Relaxed structures: Fd-3m CoAl2O4(111) on P63/mmc WS2(0001)

2 cells of CoAl2O4(111) on 6 of WS2(0001), with [10-1] along [1-100]; the film is strained by −3.8% and −3.8% in the plane and +2.1% along its normal. The learned potential PET-MAD placed the film on the substrate, for up to three pairs of terminations. DFT then relaxed up to 6 Å on each side of the interface, with the rest of the substrate held and the rest of the film rigid, and the same atoms of each slab alone.

The interface (32 Al, 16 Co, 64 O, 48 S and 24 W atoms), relaxed in r2SCAN+rVV10:
184
Lattice="0 5.4861 0 -9.5022 0 0 0 0 60.48" pbc="T T F"
S -7.917 0.913 7.89
S -4.75 0.913 7.89
S -1.582 0.913 7.89
S -9.501 3.656 7.89
S -6.334 3.656 7.89
S -3.166 3.656 7.89
W -6.335 1.827 9.451
W -3.168 1.827 9.451
W -0.001 1.827 9.451
W -7.919 4.57 9.451
W -4.752 4.57 9.451
W -1.584 4.57 9.451
S -7.918 0.914 11.014
S -4.751 0.914 11.014
S -1.584 0.914 11.014
S -6.335 3.657 11.014
S -3.167 3.657 11.014
S 0 3.657 11.014
S -6.335 1.829 14.066
S -3.167 1.829 14.066
S 0 1.829 14.066
S -7.918 4.572 14.066
S -4.751 4.572 14.066
S -1.584 4.572 14.066
W -7.918 0.914 15.628
W -4.751 0.914 15.628
W -1.584 0.914 15.628
W -6.335 3.657 15.628
W -3.167 3.657 15.628
W 0 3.657 15.628
S -6.335 1.829 17.19
S -3.167 1.829 17.19
S 0 1.829 17.19
S -7.918 4.572 17.19
S -4.751 4.572 17.19
S -1.584 4.572 17.19
S -7.918 0.914 20.276
S -4.751 0.914 20.276
S -1.584 0.914 20.276
S -6.335 3.657 20.276
S -3.167 3.657 20.276
S 0 3.657 20.276
W -6.335 1.829 21.838
W -3.167 1.829 21.838
W 0 1.829 21.838
W -7.918 4.572 21.838
W -4.751 4.572 21.838
W -1.584 4.572 21.838
S -7.918 0.914 23.4
S -4.751 0.914 23.4
S -1.584 0.914 23.4
S -6.335 3.657 23.4
S -3.167 3.657 23.4
S 0 3.657 23.4
S -9.496 0.014 26.446
S -6.334 0.007 26.426
S -3.142 0.011 26.443
S -7.919 2.735 26.447
S -4.734 2.744 26.435
S -1.568 2.738 26.462
W -9.491 1.828 28.029
W -6.322 1.832 27.998
W -3.159 1.835 28.017
W -7.916 4.571 27.991
W -4.743 4.584 27.982
W -1.562 4.57 28.006
S -4.747 2.781 29.544
S -6.343 5.478 29.537
S -3.14 5.471 29.547
S -7.893 2.747 29.576
S -1.583 2.749 29.605
S -9.484 5.478 29.581
O -4.731 0.944 31.415
Co -6.15 1.438 32.527
Al -3.787 0.286 32.654
Co -1.899 2.963 32.886
O -2.95 4.445 33.515
O -2.871 1.469 33.663
O -0.277 2.985 33.731
O -0.425 0.15 33.821
O -7.514 1.694 33.764
O -5.121 0.208 33.868
O -5.232 2.875 33.903
Al -9.09 1.547 34.608
Al -1.962 0.236 34.78
Al -4.442 4.276 34.809
Al -4.368 1.56 34.91
Al -9.301 4.291 34.854
Al -6.699 2.725 34.976
O -8.311 3.005 35.708
O -3.532 0.157 35.751
O -8.495 0.18 35.898
O -1.092 1.448 35.929
O -3.726 2.948 35.953
O -5.894 4.11 35.985
O -1.182 4.478 36.005
O -5.814 1.641 36.121
Co -6.796 0.12 36.731
Co -1.98 2.913 36.731
Al -0.389 0.243 37.2
Al -5.12 2.955 37.263
Co -3.533 0.223 37.693
Co -8.296 2.973 37.679
O -1.797 0.241 38.486
O -9.17 1.46 38.483
O -4.403 1.738 38.49
O -6.548 2.984 38.486
O -4.419 4.203 38.483
O -9.154 4.481 38.49
O -6.707 0.238 38.648
O -1.956 2.981 38.648
Al -8.291 0.234 39.613
Al -5.916 1.604 39.612
Al -1.165 1.604 39.611
Al -3.54 2.977 39.613
Al -5.916 4.347 39.611
Al -1.165 4.347 39.612
O -0.373 0.228 40.576
O -5.124 2.972 40.576
O -5.285 0.225 40.738
O -7.426 1.471 40.737
O -2.66 1.749 40.742
O -0.533 2.968 40.738
O -2.675 4.214 40.737
O -7.412 4.492 40.742
Co -3.541 0.239 41.484
Co -8.292 2.982 41.484
Al -6.707 0.232 41.991
Al -1.956 2.975 41.991
Co -0.373 0.227 42.497
Co -5.124 2.97 42.497
O -8.132 0.241 43.243
O -6.003 1.46 43.24
O -1.236 1.738 43.247
O -3.38 2.984 43.243
O -1.252 4.203 43.24
O -5.987 4.481 43.247
O -3.54 0.238 43.405
O -8.291 2.981 43.405
Al -5.123 0.234 44.371
Al -7.5 1.604 44.368
Al -2.748 1.604 44.369
Al -0.372 2.977 44.371
Al -7.499 4.347 44.369
Al -2.749 4.347 44.368
O -6.708 0.228 45.333
O -1.957 2.972 45.333
O -2.117 0.225 45.495
O -4.258 1.471 45.494
O -8.995 1.749 45.5
O -6.868 2.968 45.495
O -9.009 4.214 45.494
O -4.244 4.492 45.5
Co -0.372 0.242 46.281
Co -5.126 2.981 46.257
Al -3.542 0.225 46.707
Al -8.276 3.004 46.776
Co -6.693 0.196 47.233
Co -1.884 2.893 47.245
O -2.847 4.408 47.846
O -2.771 1.387 47.947
O -4.956 0.222 47.993
O -7.491 1.748 47.973
O -7.577 4.223 48.041
O -0.185 2.948 48.059
O -0.382 0.28 48.247
O -5.145 2.936 48.179
Al -1.993 0.013 49.011
Al -4.284 4.324 49.044
Al -8.897 1.581 49.101
Al -4.222 1.562 49.111
Al -6.702 3.004 49.181
Al -9.11 4.313 49.357
O -3.464 0.181 50.036
O -3.525 2.951 50.042
O -8.253 2.926 50.132
O -1.183 4.46 50.226
O -8.481 0.279 50.255
O -5.756 4.21 50.312
O -5.7 1.761 50.433
Co -6.741 0.257 50.731
Al -4.781 3.043 51.313
Co -2.433 4.069 51.518
O -3.856 3.6 52.623

The strained slab of Fd-3m CoAl2O4(111) alone (32 Al, 16 Co and 64 O atoms), relaxed in r2SCAN+rVV10:
112
Lattice="0 5.4861 0 -9.5022 0 0 0 0 34.56" pbc="T T F"
O -4.751 0.831 6.614
Co -6.115 1.4 7.764
Al -3.829 0.278 7.917
Co -1.927 2.97 8.363
O -2.965 4.463 8.815
O -2.89 1.447 8.949
O -7.492 1.678 9.032
O -0.245 2.974 9.021
O -0.426 0.136 9.12
O -5.13 0.207 9.163
O -5.219 2.875 9.194
Al -9.063 1.526 9.889
Al -1.966 0.229 10.078
Al -4.452 4.279 10.108
Al -4.374 1.553 10.204
Al -6.692 2.713 10.247
Al -9.291 4.282 10.156
O -8.3 2.988 10.995
O -3.536 0.154 11.05
O -8.492 0.17 11.19
O -1.091 1.441 11.217
O -3.725 2.943 11.245
O -5.898 4.102 11.276
O -1.181 4.466 11.297
O -5.817 1.636 11.41
Co -6.793 0.114 12.023
Co -1.982 2.902 12.024
Al -0.39 0.237 12.492
Al -5.122 2.947 12.553
Co -3.534 0.214 12.988
Co -8.295 2.964 12.967
O -1.797 0.232 13.775
O -9.171 1.45 13.773
O -4.404 1.728 13.779
O -6.548 2.975 13.775
O -4.42 4.193 13.773
O -9.155 4.471 13.779
O -6.708 0.228 13.938
O -1.957 2.971 13.938
Al -8.291 0.224 14.903
Al -5.916 1.595 14.902
Al -1.166 1.594 14.901
Al -3.54 2.967 14.903
Al -5.917 4.337 14.901
Al -1.165 4.338 14.902
O -0.373 0.219 15.866
O -5.125 2.962 15.866
O -5.285 0.215 16.028
O -7.426 1.462 16.026
O -2.661 1.739 16.032
O -0.534 2.958 16.028
O -2.675 4.205 16.026
O -7.412 4.482 16.032
Co -3.541 0.229 16.773
Co -8.292 2.972 16.773
Al -6.707 0.223 17.281
Al -1.956 2.966 17.281
Co -0.373 0.217 17.787
Co -5.125 2.96 17.787
O -8.132 0.232 18.532
O -6.003 1.45 18.53
O -1.236 1.728 18.536
O -3.381 2.975 18.532
O -1.252 4.193 18.53
O -5.987 4.471 18.536
O -3.54 0.228 18.695
O -8.291 2.971 18.695
Al -5.124 0.224 19.66
Al -7.5 1.594 19.658
Al -2.749 1.595 19.659
Al -0.373 2.967 19.66
Al -7.5 4.338 19.659
Al -2.749 4.337 19.658
O -6.708 0.219 20.623
O -1.957 2.962 20.623
O -2.118 0.215 20.785
O -4.259 1.462 20.784
O -8.996 1.739 20.789
O -6.869 2.958 20.785
O -9.01 4.205 20.784
O -4.245 4.482 20.789
Co -5.126 2.971 21.547
Co -0.372 0.232 21.57
Al -3.543 0.216 21.996
Al -8.276 2.995 22.065
Co -6.694 0.186 22.522
Co -1.885 2.884 22.535
O -2.847 4.398 23.135
O -2.771 1.377 23.237
O -4.957 0.212 23.282
O -7.491 1.738 23.263
O -0.185 2.938 23.349
O -7.578 4.213 23.33
O -0.383 0.27 23.536
O -5.145 2.926 23.468
Al -1.993 0.003 24.3
Al -4.284 4.314 24.334
Al -8.898 1.571 24.39
Al -4.222 1.552 24.401
Al -6.703 2.994 24.471
Al -9.11 4.303 24.646
O -3.464 0.171 25.325
O -3.525 2.941 25.332
O -8.254 2.916 25.421
O -8.481 0.27 25.544
O -1.184 4.45 25.515
O -5.756 4.201 25.601
O -5.701 1.751 25.722
Co -6.741 0.247 26.021
Al -4.781 3.033 26.602
Co -2.434 4.06 26.807
O -3.857 3.59 27.912

The interface (32 Al, 16 Co, 64 O, 48 S and 24 W atoms), relaxed in r2SCAN+rVV10:
184
Lattice="0 5.4861 0 -9.5022 0 0 0 0 60.48" pbc="T T F"
S -7.917 0.913 7.879
S -4.75 0.913 7.879
S -1.582 0.913 7.879
S -9.501 3.656 7.879
S -6.334 3.656 7.879
S -3.166 3.656 7.879
W -6.335 1.827 9.441
W -3.168 1.827 9.441
W -0.001 1.827 9.441
W -7.919 4.57 9.441
W -4.752 4.57 9.441
W -1.584 4.57 9.441
S -7.918 0.914 11.003
S -4.751 0.914 11.003
S -1.584 0.914 11.003
S -6.335 3.657 11.003
S -3.167 3.657 11.003
S 0 3.657 11.003
S -6.335 1.829 14.056
S -3.167 1.829 14.056
S 0 1.829 14.056
S -7.918 4.572 14.056
S -4.751 4.572 14.056
S -1.584 4.572 14.056
W -7.918 0.914 15.618
W -4.751 0.914 15.618
W -1.584 0.914 15.618
W -6.335 3.657 15.618
W -3.167 3.657 15.618
W 0 3.657 15.618
S -6.335 1.829 17.18
S -3.167 1.829 17.18
S 0 1.829 17.18
S -7.918 4.572 17.18
S -4.751 4.572 17.18
S -1.584 4.572 17.18
S -7.918 0.914 20.266
S -4.751 0.914 20.266
S -1.584 0.914 20.266
S -6.335 3.657 20.266
S -3.167 3.657 20.266
S 0 3.657 20.266
W -6.335 1.829 21.828
W -3.167 1.829 21.828
W 0 1.829 21.828
W -7.918 4.572 21.828
W -4.751 4.572 21.828
W -1.584 4.572 21.828
S -7.918 0.914 23.389
S -4.751 0.914 23.389
S -1.584 0.914 23.389
S -6.335 3.657 23.389
S -3.167 3.657 23.389
S 0 3.657 23.389
S -1.592 4.576 26.441
S -9.495 1.827 26.451
S -6.329 1.821 26.477
S -3.177 1.818 26.462
S -7.902 4.58 26.458
S -4.755 4.583 26.461
W -7.92 0.919 28.035
W -4.75 0.911 28.047
W -1.581 0.915 28.016
W -6.322 3.653 28.024
W -3.174 3.654 28.009
W -0.002 3.667 27.999
S -6.344 1.832 29.624
S -3.151 1.83 29.594
S -0.005 1.865 29.562
S -7.901 4.554 29.565
S -4.743 4.561 29.598
S -1.602 4.561 29.555
O -9.497 0.024 31.428
Co -1.417 0.513 32.536
Al -8.558 4.839 32.665
Co -6.672 2.027 32.894
O -7.723 3.51 33.523
O -7.643 0.535 33.676
O -5.05 2.049 33.741
O -2.784 0.759 33.774
O -5.198 4.699 33.83
O -0.503 1.938 33.913
O -0.392 4.759 33.876
Al -4.361 0.611 34.617
Al -9.215 3.341 34.818
Al -6.734 4.787 34.791
Al -9.14 0.624 34.921
Al -4.572 3.354 34.863
Al -1.97 1.789 34.987
O -3.582 2.068 35.718
O -8.306 4.707 35.761
O -5.864 0.513 35.939
O -3.766 4.73 35.907
O -8.498 2.013 35.963
O -1.165 3.174 35.994
O -5.956 3.542 36.014
O -1.084 0.704 36.131
Co -6.753 1.977 36.74
Co -2.068 4.67 36.741
Al -5.162 4.794 37.209
Al -0.39 2.019 37.273
Co -3.567 2.037 37.689
Co -8.306 4.773 37.703
O -4.441 0.524 38.493
O -9.176 0.801 38.499
O -1.819 2.048 38.495
O -9.193 3.267 38.493
O -4.425 3.544 38.499
O -6.57 4.791 38.495
O -6.729 2.045 38.658
O -1.978 4.788 38.658
Al -5.938 0.668 39.621
Al -1.187 0.668 39.622
Al -8.313 2.041 39.623
Al -5.938 3.411 39.622
Al -1.187 3.411 39.621
Al -3.562 4.784 39.623
O -0.395 2.035 40.586
O -5.146 4.779 40.586
O -2.697 0.535 40.746
O -5.307 2.032 40.748
O -7.448 3.278 40.746
O -0.555 4.775 40.748
O -7.434 0.813 40.752
O -2.683 3.556 40.752
Co -3.563 2.046 41.493
Co -8.314 4.789 41.493
Al -6.729 2.039 42.001
Al -1.978 4.782 42.001
Co -0.395 2.034 42.507
Co -5.146 4.777 42.507
O -1.274 0.524 43.25
O -6.025 3.267 43.25
O -6.009 0.801 43.256
O -8.154 2.048 43.252
O -1.258 3.544 43.256
O -3.403 4.791 43.252
O -3.562 2.045 43.415
O -8.313 4.788 43.415
Al -7.521 0.668 44.379
Al -2.771 0.668 44.378
Al -5.146 2.041 44.38
Al -7.522 3.411 44.378
Al -2.77 3.411 44.379
Al -0.395 4.784 44.38
O -6.73 2.035 45.343
O -1.979 4.779 45.343
O -9.032 0.535 45.504
O -4.266 0.813 45.509
O -2.139 2.032 45.505
O -4.28 3.278 45.504
O -9.017 3.556 45.509
O -6.89 4.775 45.505
Co -0.397 2.045 46.267
Co -5.146 4.792 46.291
Al -8.315 4.776 46.717
Al -3.546 2.068 46.786
Co -1.964 4.746 47.242
Co -6.658 1.957 47.255
O -7.62 3.472 47.855
O -7.545 0.451 47.957
O -2.762 0.811 47.982
O -0.226 4.773 48.002
O -4.959 2.011 48.069
O -2.848 3.288 48.05
O -0.416 1.999 48.188
O -5.156 4.829 48.257
Al -6.767 4.563 49.02
Al -8.995 0.626 49.122
Al -4.168 0.644 49.109
Al -9.057 3.388 49.054
Al -1.974 2.067 49.191
Al -4.381 3.377 49.366
O -8.237 4.731 50.045
O -8.299 2.015 50.053
O -3.525 1.989 50.141
O -5.957 3.525 50.236
O -1.027 3.274 50.321
O -3.752 4.829 50.265
O -0.972 0.825 50.443
Co -2.011 4.806 50.741
Al -0.052 2.107 51.324
Co -7.206 3.134 51.526
O -8.63 2.665 52.633

The strained slab of Fd-3m CoAl2O4(111) alone (32 Al, 16 Co and 64 O atoms), relaxed in r2SCAN+rVV10:
112
Lattice="0 5.4861 0 -9.5022 0 0 0 0 34.56" pbc="T T F"
O -0.021 5.385 6.614
Co -1.385 0.469 7.763
Al -8.603 4.828 7.917
Co -6.7 2.034 8.362
O -7.739 3.527 8.813
O -7.664 0.51 8.949
O -2.764 0.742 9.031
O -5.019 2.038 9.021
O -5.2 4.686 9.119
O -0.49 1.938 9.194
O -0.402 4.755 9.163
Al -4.335 0.59 9.888
Al -9.225 3.342 10.107
Al -6.739 4.779 10.078
Al -9.148 0.616 10.203
Al -1.963 1.776 10.246
Al -4.563 3.345 10.155
O -3.572 2.052 10.994
O -8.309 4.703 11.05
O -5.865 0.505 11.217
O -8.499 2.006 11.244
O -3.763 4.72 11.189
O -1.169 3.166 11.275
O -5.955 3.53 11.297
O -1.088 0.7 11.41
Co -6.755 1.966 12.023
Co -2.064 4.663 12.023
Al -5.163 4.787 12.491
Al -0.394 2.01 12.552
Co -3.566 2.027 12.966
Co -8.308 4.764 12.987
O -4.442 0.514 13.772
O -9.177 0.791 13.779
O -1.82 2.038 13.775
O -9.194 3.257 13.772
O -4.426 3.534 13.779
O -6.571 4.781 13.775
O -6.73 2.035 13.937
O -1.979 4.778 13.937
Al -5.939 0.658 14.9
Al -1.188 0.658 14.901
Al -8.314 2.031 14.902
Al -5.939 3.401 14.901
Al -1.188 3.401 14.9
Al -3.563 4.774 14.902
O -0.396 2.026 15.865
O -5.147 4.769 15.865
O -2.698 0.525 16.026
O -7.435 0.803 16.031
O -5.308 2.022 16.027
O -7.449 3.268 16.026
O -2.684 3.546 16.031
O -0.556 4.765 16.027
Co -3.564 2.036 16.773
Co -8.315 4.779 16.773
Al -6.73 2.029 17.28
Al -1.979 4.772 17.28
Co -0.396 2.024 17.786
Co -5.147 4.767 17.786
O -1.275 0.514 18.529
O -6.01 0.791 18.536
O -8.155 2.038 18.532
O -6.026 3.257 18.529
O -1.259 3.534 18.536
O -3.404 4.781 18.532
O -3.563 2.035 18.694
O -8.314 4.778 18.694
Al -7.522 0.658 19.658
Al -2.772 0.658 19.657
Al -5.147 2.031 19.659
Al -7.523 3.401 19.657
Al -2.771 3.401 19.658
Al -0.396 4.774 19.659
O -6.731 2.026 20.622
O -1.98 4.769 20.622
O -9.033 0.525 20.783
O -4.267 0.803 20.788
O -2.14 2.022 20.784
O -4.281 3.268 20.783
O -9.018 3.546 20.788
O -6.891 4.765 20.784
Co -0.398 2.035 21.546
Co -5.147 4.782 21.57
Al -8.316 4.766 21.996
Al -3.547 2.058 22.065
Co -6.659 1.947 22.535
Co -1.965 4.736 22.521
O -7.621 3.462 23.134
O -7.546 0.441 23.237
O -2.763 0.801 23.262
O -4.96 2.002 23.348
O -2.849 3.278 23.33
O -0.228 4.763 23.281
O -0.417 1.989 23.467
O -5.157 4.819 23.536
Al -9.058 3.378 24.333
Al -6.768 4.553 24.3
Al -8.996 0.616 24.401
Al -4.169 0.634 24.389
Al -1.975 2.057 24.47
Al -4.382 3.366 24.645
O -8.3 2.005 25.332
O -8.238 4.721 25.324
O -3.526 1.979 25.42
O -5.958 3.515 25.515
O -3.753 4.819 25.544
O -1.028 3.264 25.6
O -0.973 0.815 25.722
Co -2.012 4.796 26.02
Al -0.053 2.097 26.603
Co -7.207 3.124 26.806
O -8.63 2.655 27.913
